Relaxed structures: amorphous As26Ga24Te50

A learned potential made each cell by melting and quenching, and DFT then relaxed it at 0 K.

A cell of the glass, with its volume free (As26Ga24Te50), relaxed in r2SCAN+rVV10:
100
Lattice="14.8074 0 0 0 14.8074 0 0 0 14.8074" pbc="T T T"
Te 13.279 6.474 0.199
Te 0.359 2.877 0.288
Ga 12.595 3.971 0.271
As 5.012 6.492 0.38
As 0.464 0.155 0.685
Te 0.971 11.633 0.868
As 4.96 9.998 1.127
Te 5.841 12.468 1.252
Te 12.788 14.623 1.328
Te 10.62 2.962 1.721
Ga 2.728 10.108 2.217
Te 12.815 9.668 2.252
Te 1.813 7.634 2.351
Te 9.887 13.009 2.518
Te 7.146 3.958 2.596
Ga 4.945 5.408 2.564
Te 8.273 9.192 2.676
Ga 7.512 11.666 3.127
Ga 10.493 10.418 3.152
Te 2.804 4.073 3.329
Te 4.451 0.157 3.359
Te 12.677 5.601 3.966
As 10.697 3.866 4.175
As 8.747 5.489 4.198
Te 14.011 13.356 4.298
As 0.307 7.552 4.47
Ga 13.43 10.757 4.504
As 4.722 7.053 4.563
Te 2.758 11.093 4.618
Te 8.197 1.429 4.826
As 4.159 2.334 4.817
Te 14.675 2.265 4.801
Ga 11.245 13.363 4.782
Ga 6.169 14.504 5.305
As 4.517 9.377 5.563
Te 7.046 12.09 5.636
As 0.482 9.676 5.709
As 7.105 4.602 5.842
As 3.553 5.269 5.833
Te 11.078 10.935 5.815
As 11.252 0.754 5.898
Ga 2.117 1.479 5.877
As 6.581 7.062 6.21
As 1.566 6.542 6.433
Ga 12.417 5.917 6.516
Te 9.955 6.713 6.761
As 14.537 13.009 6.865
As 9.141 0.647 7.118
Te 2.143 13.974 7.142
Te 13.354 8.276 7.23
Ga 14.243 2.223 7.34
Ga 3.081 8.319 7.298
Te 5.313 0.829 7.54
Te 12.83 0.033 7.933
As 8.361 5.018 7.985
Te 4.867 6.548 8.233
Ga 0.861 5.086 8.363
Te 1.777 2.586 8.529
Te 13.098 4.317 8.475
Te 9.466 2.761 8.702
Te 4.933 11.476 8.654
Te 1.844 9.942 8.963
Te 8.068 8.678 9.327
Ga 5.765 13.854 9.345
Ga 14.096 8.874 9.814
Te 8.351 13.474 9.806
Te 12.992 11.288 9.86
Ga 6.465 10.368 10.432
Te 2.106 5.929 10.496
Te 11.942 7.254 10.461
Te 5.214 3.476 10.739
Ga 2.491 8.466 10.981
Ga 9.936 8.887 11.087
As 8.637 5.329 11.447
As 10.55 11.289 11.378
Te 4.64 14.461 11.625
Te 12.741 0.153 11.81
As 8.795 1.368 11.94
As 6.231 5.586 11.939
Te 1.412 12.733 11.942
Te 4.87 8.885 12.077
Te 7.75 12 12.1
Ga 6.346 1.496 12.186
Te 1.061 2.575 12.342
Ga 14.082 11.149 12.267
Te 0.277 8.725 12.456
Te 11.703 3.719 12.551
Ga 3.531 3.551 12.845
Ga 11.752 6.374 12.948
Ga 0.188 0.018 13.039
As 9.145 3.546 13.155
Te 9.186 7.252 13.223
Te 11.8 11.284 13.75
Ga 11.55 14.026 13.89
Te 2.832 5.821 13.956
As 3.389 9.929 14.044
As 2.962 12.364 14.097
Te 9.072 0.019 14.199
As 6.569 4.771 14.368
Te 5.296 2.435 14.532

A cell of the glass, with its volume free (As26Ga24Te50), relaxed in r2SCAN+rVV10:
100
Lattice="14.702 0 0 0 14.702 0 0 0 14.702" pbc="T T T"
As 6.447 3.755 0.034
Te 4.784 5.781 0.379
Te 13.732 0.729 0.52
Ga 1.469 1.524 0.523
Te 14.423 11.355 0.505
As 3.956 12.485 0.665
Te 7.804 10.558 1.435
Ga 12.436 4.093 1.537
Te 11.324 6.657 1.476
As 5.473 9.277 1.494
As 1.354 3.773 1.74
As 8.793 5.908 1.679
As 3.009 14.565 1.686
As 5.113 1.371 1.94
As 10.649 2.442 1.985
Ga 14.266 13.54 2.161
As 3.723 10.81 2.446
Ga 3.441 4.843 2.49
Te 0.062 9.371 2.524
As 8.963 3.852 3.06
As 14.206 4.444 3.205
Te 6.751 14.615 3.33
As 5.665 7.819 3.624
Te 12.249 12.888 3.597
Te 1.647 13.864 3.737
Te 4.727 3.074 3.879
Ga 7.592 10.987 4.01
Ga 13.502 10.787 4.319
Te 13.725 2.231 4.543
Te 2.566 6.501 4.515
Te 8.05 8.436 4.559
Te 5.062 11.595 4.581
Te 10.45 5.113 4.813
As 4.06 9.071 4.996
Te 11.39 9.385 5.136
As 9.088 12.554 5.079
Ga 6.198 0.43 5.862
Ga 11.715 3.111 5.935
Te 0.998 10.797 5.961
Te 10.231 0.895 6.193
Te 13.864 6.595 6.218
Te 2.161 4.388 6.319
Te 7.213 2.767 6.637
As 10.206 11.109 6.732
Te 3.761 0.872 6.889
Te 6.058 6.08 7.072
Ga 8.48 9.341 7.138
Te 7.46 13.173 7.064
Ga 4.617 3.562 7.246
Ga 11.886 7.899 7.282
Ga 4.79 8.359 7.251
Ga 0.381 8.604 7.352
Te 12.922 13.57 7.363
As 0.645 14.231 7.825
Te 9.554 7.144 8.123
Te 3.865 12.142 8.052
As 1.272 11.913 8.44
Te 11.835 3.527 8.569
Te 6.371 9.98 8.593
As 10.339 1.403 8.744
Ga 2.079 5.617 8.731
Te 2.61 8.192 8.839
Ga 7.926 1.981 9.028
Te 13.152 9.47 9.068
Ga 4.075 14.514 9.366
Ga 6.012 5.644 9.679
Ga 11.799 14.173 9.661
Te 3.886 4.015 9.862
As 0.631 0.717 10.014
Te 6.658 14.643 10.12
Te 14.677 5.151 10.212
Te 9.921 12.505 10.304
Ga 13.274 7.322 10.572
Te 7.887 4.057 10.744
As 9.833 8.833 11.094
Te 10.841 6.371 11.312
Te 5.659 7.637 11.294
As 2.527 14.487 11.327
As 13.365 0.273 11.405
Te 2.588 11.834 11.529
Te 6.956 10.926 12.23
Te 13.66 12.485 12.156
As 6.042 2.933 12.368
As 7.59 1.004 12.552
As 7.841 8.478 12.591
Ga 11.104 12.228 12.582
Te 1.623 6.852 12.767
Te 13.85 8.366 13.009
Te 2.492 2.639 13.113
Te 10.936 9.682 13.384
Te 13.199 4.039 13.623
Ga 12.099 6.422 13.653
Te 5.931 14.272 14
Ga 1.056 4.573 14.129
Ga 2.175 11.295 14.077
As 8.533 4.938 14.162
Ga 7.797 12.423 14.208
Te 9.66 2.497 14.252
Te 3.113 8.783 14.289
Te 10.097 13.539 14.602

A cell of the glass, with its volume free (As26Ga24Te50), relaxed in r2SCAN+rVV10:
100
Lattice="14.6045 0 0 0 14.6045 0 0 0 14.6045" pbc="T T T"
As 3.606 1.378 0.016
Te 12.015 10.334 0.248
As 4.212 3.782 0.465
Ga 9.12 5.156 0.547
Te 0.448 7.055 0.45
Te 6.055 14.356 0.525
Te 13.784 3.276 0.677
Te 9.653 2.671 1.028
Te 8.807 11.633 1.63
As 1.873 1.27 1.806
As 2.508 3.716 2.299
Te 6.338 2.941 2.352
Te 4.255 6.529 2.455
Te 8.794 6.806 2.513
Te 4.646 10.793 2.488
Ga 6.55 12.682 2.543
Te 10.6 13.638 2.919
Ga 6.636 5.539 3.049
Te 1.178 8.745 3.573
Te 3.487 0.503 3.716
Te 12.838 5.64 3.681
Te 14.558 12.777 3.727
As 4.239 3.002 4.005
Te 6.476 9.415 4.226
Te 12.739 1.809 4.421
Ga 12.083 12.022 4.44
Te 11.336 9.546 4.467
Ga 13.48 8.04 4.572
Te 0.538 4.595 4.735
Ga 10.322 0.9 4.757
Ga 4.637 7.477 4.867
Te 6.754 13.692 4.884
Te 8.452 2.703 5.073
Ga 1.12 10.811 5.056
Ga 13.99 14.53 5.701
Te 6.46 5.684 5.835
Ga 5.872 11.435 5.877
Te 3.301 12.106 5.962
Te 10.353 6.219 6.126
As 8.13 7.678 6.27
As 3.189 5.229 6.59
As 2.981 7.71 6.65
Te 1.425 0.748 7.116
Te 12.228 12.942 7.077
Te 10.031 0.057 7.214
Ga 9.555 3.823 7.183
As 14.146 4.72 7.196
Te 14.116 7.455 7.285
Te 14.327 10.468 7.276
Te 11.988 2.666 7.645
Te 5.376 2.52 7.926
Te 7.143 11.154 8.14
Ga 1.986 11.589 8.179
As 4.398 6.564 8.318
Ga 11.7 7.024 8.269
As 1.721 4.345 8.373
Te 5.573 14.418 8.391
Ga 8.006 8.607 8.6
Te 10.64 9.34 8.908
As 0.743 13.592 8.933
Te 8.384 4.76 9.404
As 2.304 6.363 9.73
Te 2.919 10.158 10.077
As 11.387 3.123 10.242
Ga 5.495 10.427 10.161
Ga 4.509 2.698 10.352
As 11.844 5.566 10.359
Ga 7.085 14.351 10.534
As 2.245 1.808 10.582
Te 9.651 13.859 10.595
Te 6.672 8.156 10.749
As 13.731 2.654 10.827
Te 13.027 12.114 10.891
Te 2.538 13.785 10.876
As 14.078 5.171 11.327
Te 13.751 8.41 11.287
Te 3.931 5.165 11.469
As 11.213 9.108 11.53
As 6.364 12.236 11.696
As 10.152 6.824 11.751
Ga 8.155 3.633 11.852
Te 6.252 1.749 12.078
As 8.55 11.19 12.228
Ga 0.492 12.667 12.366
As 1.82 2.132 12.921
Te 10.254 2.416 12.932
Ga 13.786 1.816 13.161
Ga 11.845 12.402 13.237
As 9.497 13.285 13.183
As 2.236 4.485 13.405
Te 7.149 5.412 13.48
Te 3.459 8.931 13.487
As 4.859 12.607 13.565
Ga 13.572 5.368 13.767
Ga 14.09 9.124 13.862
Te 11.181 6.526 14.121
Te 1.559 10.872 14.155
Te 7.805 9.578 14.269
Te 13.789 14.014 14.299
Ga 5.331 10.385 14.541

A cell of the glass, with its volume free (As26Ga24Te50), relaxed in r2SCAN+rVV10:
100
Lattice="14.6946 0 0 0 14.6946 0 0 0 14.6946" pbc="T T T"
As 10.346 1.363 0.168
As 7.663 5.243 0.176
Te 12.911 0.838 0.325
Ga 13.404 3.371 0.31
Te 3.765 4.908 0.31
As 12.654 7.715 0.307
Te 9.683 13.428 0.387
As 12.49 10.213 0.56
Ga 0.431 7.17 0.659
Ga 3.813 13.991 0.804
Te 1.761 1.051 1.018
As 1.115 11.037 1.217
As 5.776 6.063 1.609
Te 6.063 0.382 1.762
As 3.452 11.708 1.752
Ga 8.816 8.273 1.963
Ga 2.363 3.45 2.059
Te 2.56 7.815 2.122
Te 0.039 4.743 2.189
Te 10.456 10.305 2.182
Te 14.155 12.692 2.492
Te 9.849 1.923 2.733
Te 6.679 12.308 2.769
Te 9.444 5.81 2.938
Te 6.615 9.27 3.171
Ga 0.961 0.033 3.446
As 6.466 4.473 3.416
Te 10.453 14.045 3.553
Te 13.31 8.515 3.849
Ga 4.81 0.906 4.018
Te 3.942 3.436 4.188
Ga 1.235 8.12 4.322
Ga 14.053 11.033 4.574
Ga 8.103 13.306 4.722
Te 3.05 13.849 4.671
Te 14.096 1.563 4.852
As 6.205 5.915 5.436
Te 1.801 10.426 5.432
As 9.846 6.122 5.516
Ga 7.204 8.203 5.487
Ga 12.254 14.542 5.481
Te 6.884 0.812 5.702
Te 12.078 4.873 5.971
Ga 13.426 7.055 6.106
Te 9.695 8.71 6.149
Te 1.293 6.263 6.282
As 8.036 4.646 6.448
Te 12.717 12.162 6.435
Te 8.561 11.731 6.737
Te 10.655 1.131 7.161
Te 4.548 11.975 7.395
Te 5.592 8.686 7.536
Ga 5.805 14.175 7.75
Ga 0.827 9.684 7.814
Te 12.984 8.629 8.163
Te 4.091 4.781 8.283
Ga 9.555 13.61 8.287
As 0.116 0.499 8.439
Te 3.748 0.964 8.49
As 1.979 7.633 8.543
Te 0.412 3.092 8.733
Te 8.175 5.535 8.91
Ga 12.42 0.691 9.106
Ga 5.713 6.573 9.097
As 7.738 2.716 9.5
Ga 5.249 2.9 9.535
As 14.497 6.94 9.618
Te 0.981 11.533 9.565
Te 11.697 12.819 9.693
Te 7.497 14.381 9.731
Ga 6.386 9.781 9.913
As 4.855 11.717 9.988
Te 11.493 4.328 10.142
Te 9.004 10.027 10.146
As 3.031 10.062 10.396
Ga 3.127 0.306 10.975
As 11.784 1.925 11.13
Ga 14.169 2.46 11.101
Te 0.513 14.656 11.097
Te 5.502 7.771 11.4
As 14.43 8.531 11.539
Te 3.627 2.884 11.744
Te 8.324 2.901 12.054
As 11.382 13.404 12.323
Ga 12.373 5.197 12.415
As 12.366 7.625 12.582
As 8.952 13.253 12.565
As 9.02 10.726 12.665
Te 11.734 10.748 12.688
As 6.475 4.6 12.765
Te 0.166 4.188 12.921
Te 1.72 7.512 12.933
Ga 2.59 10.136 12.853
Te 4.765 14.136 12.931
Te 5.945 11.627 13.36
Te 0.644 11.822 13.457
As 5.119 2.891 13.929
Te 8.3 7.701 14.166
Te 11.113 4.515 14.614
As 4.263 10.141 14.682

A cell of the glass, with its volume free (As26Ga24Te50), relaxed in r2SCAN+rVV10:
100
Lattice="14.6896 0 0 0 14.6896 0 0 0 14.6896" pbc="T T T"
Te 5.716 7.643 0.344
Ga 4.357 0.211 0.624
As 4.467 3.69 0.614
Ga 12.816 3.654 0.574
As 6.179 1.849 0.711
Te 2.486 9.734 0.774
Te 13.348 11.616 0.805
Te 9.87 8.218 1.172
Ga 4.02 11.623 1.686
Ga 1.413 6.251 1.764
Te 10.733 3.534 2.079
Te 0.381 3.746 2.135
Te 13.843 7.711 2.078
Ga 0.261 10.144 2.224
Te 7.525 13.36 2.176
Ga 5.421 6.586 2.669
As 8.748 0.894 2.841
Te 3.155 13.882 2.783
As 6.408 1.752 3.158
As 7.779 9.941 3.206
As 9.578 6.784 3.336
Te 13.307 0.239 3.382
Te 11.148 11.196 3.405
Te 6.827 4.355 3.545
Te 3.049 7.004 3.666
Te 5.22 10.597 3.872
Ga 5.571 13.297 3.918
Ga 12.112 2.421 3.997
As 7.349 7.689 3.982
Te 13.777 4.468 4.486
Ga 11.403 13.637 4.533
Te 0.819 10.975 4.587
Te 3.064 2.789 5.04
As 9.217 14.669 5.128
Ga 10.416 8.147 5.233
As 9.24 10.44 5.203
Ga 13.029 10.537 5.295
Ga 5.21 4.129 5.66
As 12.82 8.142 5.779
Te 10.195 2.316 5.943
Ga 0.966 3.661 6.339
Te 5.599 13.93 6.393
Ga 7.328 7.558 6.463
As 3.656 12.186 6.571
Te 9.468 6.022 6.748
As 1.881 13.922 6.746
Te 12.521 12.739 6.835
Te 4.936 6.473 6.914
Te 6.626 2.502 7.16
Te 1.31 6.125 7.241
Te 14.322 1.678 7.373
Te 7.371 9.69 7.849
Te 2.822 9.174 8.026
As 3.087 0.698 8.399
Te 12.712 8.339 8.397
Ga 10.57 2.365 8.644
As 4.497 2.802 8.633
As 0.984 12.403 8.568
Te 8.176 13.527 8.578
Ga 10.707 12.975 8.725
As 3.31 11.569 8.946
Ga 10.757 6.502 9
Te 12.326 4.31 9.318
As 14.648 6.66 9.396
Ga 1.07 1.56 9.523
Te 5.444 6.173 9.63
Te 8.33 3.159 9.703
Te 11.818 0.399 9.94
As 4.486 14.125 9.943
Ga 7.296 8.144 9.973
Te 10.836 10.869 10.269
Te 1.614 8.447 10.401
As 0.772 13.917 10.546
As 5.275 1.681 10.714
Te 1.349 3.733 10.838
As 13.44 10.929 11.035
Te 9.433 7.106 11.059
Te 7.953 13.777 11.334
As 2.879 13.902 11.811
Ga 3.511 2.856 11.932
Ga 12.011 3.801 11.947
Te 6.691 9.843 11.893
Ga 10.118 0.475 11.997
Ga 8.815 11.319 12.041
As 13.605 13.185 12.226
Te 9.466 3.022 12.311
As 3.561 11.566 12.251
Te 12.735 8.792 12.401
Te 5.142 4.66 12.93
Te 13.311 1.948 13.322
As 1.43 10.871 13.313
Te 11.996 5.73 13.769
Te 1.82 6.357 13.869
Ga 14.146 7.371 14.074
Te 11.144 14.101 14.142
Te 5.24 12.55 14.175
As 0.475 12.962 14.181
Te 2.602 1.999 14.357
Te 9.66 11.673 14.432
Te 8.147 6.462 14.569

A cell of the glass, with its volume free (As26Ga24Te50), relaxed in r2SCAN+rVV10:
100
Lattice="14.5986 0 0 0 14.5986 0 0 0 14.5986" pbc="T T T"
Te 4.809 13.546 0.123
Te 0.899 2.563 0.271
Te 10.325 7.546 0.333
Te 11.647 3.6 0.356
Te 8.851 11.174 0.514
Ga 11.221 12.105 0.501
Te 13.208 10.346 0.633
As 4.571 5.844 0.725
Te 5.126 3.074 0.793
Te 5.342 11.114 1.34
Te 1.6 13.484 1.737
Ga 11.398 5.662 1.863
As 6.751 6.078 1.912
Ga 2.645 3.517 1.969
As 7.979 14.418 2.045
As 2.569 5.947 2.129
Ga 9.229 9.201 2.149
As 8.172 3.983 2.377
Ga 13.982 12.235 2.438
Te 11.928 13.75 2.432
Te 13.721 6.628 2.799
Ga 3.104 11.519 2.756
Ga 12.789 9.097 2.906
As 1.971 9.374 2.87
As 6.062 1.029 3.073
Te 6.883 8.369 3.1
As 9.54 1.324 3.286
Te 9.689 5.555 3.886
As 14.585 10.321 3.989
Te 12.935 2.657 4.112
Ga 1.959 14.34 4.249
Te 2.94 2.159 4.278
As 7.563 2.574 4.307
Te 10.67 9.409 4.302
Ga 3.299 6.264 4.481
Te 8.2 12.442 4.779
Te 3.355 8.835 5.042
Ga 6.148 14.08 4.995
Te 3.867 12.614 5.076
As 10.047 14.237 5.086
Te 5.212 4.813 5.417
Ga 11.224 4.024 5.463
Ga 13.997 6.95 5.457
Te 14.479 13.932 5.773
Ga 1.334 2.859 6.33
As 13.746 1.757 6.439
Te 1.438 5.544 6.352
Te 7.762 7.949 6.399
Te 14.298 9.43 6.395
Te 12.113 6.017 6.969
Ga 8.939 0.578 7.074
Te 6.353 0.779 7.265
Te 9.627 3.227 7.431
Ga 5.769 6.421 7.37
Te 11.232 11.507 7.623
Te 7.281 10.766 8.181
Te 2.962 2.195 8.274
Te 3.936 8.091 8.251
Te 9.501 7.314 8.432
Te 2.791 12.227 8.736
Ga 9.709 9.921 9.019
Te 10.048 13.632 9.109
Te 6.481 4.637 9.151
Ga 1.876 0.128 9.335
As 11.609 3.649 9.267
Te 13.885 14.341 9.427
As 7.4 13.042 9.602
As 0.745 10.853 9.661
Ga 5.595 9.413 9.789
As 12.849 7.914 10.142
As 7.681 6.312 10.7
Te 11.333 5.84 10.933
Te 10.555 1.996 11.019
As 2 9.12 11.046
As 0.413 7.113 11.085
Te 14.331 3.546 11.248
Te 4.761 11.571 11.202
As 12.55 11.566 11.279
Te 5.485 1.215 11.358
Ga 13.067 1.242 11.42
As 5.772 7.624 11.498
Te 9.623 9.829 11.642
As 0.283 12.308 11.646
As 7.306 12.013 11.847
Te 2.84 0.397 11.937
Te 3.432 4.931 11.919
As 12.182 9.251 12.168
Ga 1.982 2.886 12.472
Ga 5.413 3.542 12.767
Te 7.927 4.518 12.786
As 11.345 13.095 12.847
Ga 6.83 14.112 13.113
Te 1.491 10.46 13.211
As 6.891 8.725 13.366
Te 13.302 0.027 13.678
Ga 13.803 4.461 13.741
Te 0.022 6.954 13.69
Te 8.553 1.045 14.336
Ga 7.871 6.689 14.406
Te 4.492 8.715 14.51
